Relaxed crystal structures

NaCaLuF6 (P3), relaxed in HSEsol:
{"group": "P3", "cell": {"a": 5.899, "c": 3.472}, "sites": [["Na", "1a", 0, 0, 0], ["Ca", "1b", "1/3", "2/3", 0.2306], ["Lu", "1c", "2/3", "1/3", 0.7193], ["F", "3d", 0.0681, 0.6828, 0.7265], ["F", "3d", 0.4014, 0.0965, 0.2217]]}

HeLu2Hf2O7 (Fd-3m), relaxed in r2SCAN:
{"group": "Fd-3m", "origin": 2, "cell": {"a": 10.417}, "sites": [["Lu", "16c", 0, 0, 0], ["Hf", "16d", 0.5, 0.5, 0.5], ["O", "8a", 0.125, 0.125, 0.125], ["O", "48f", 0.4079, 0.125, 0.125], ["He", "8b", 0.375, 0.375, 0.375]]}
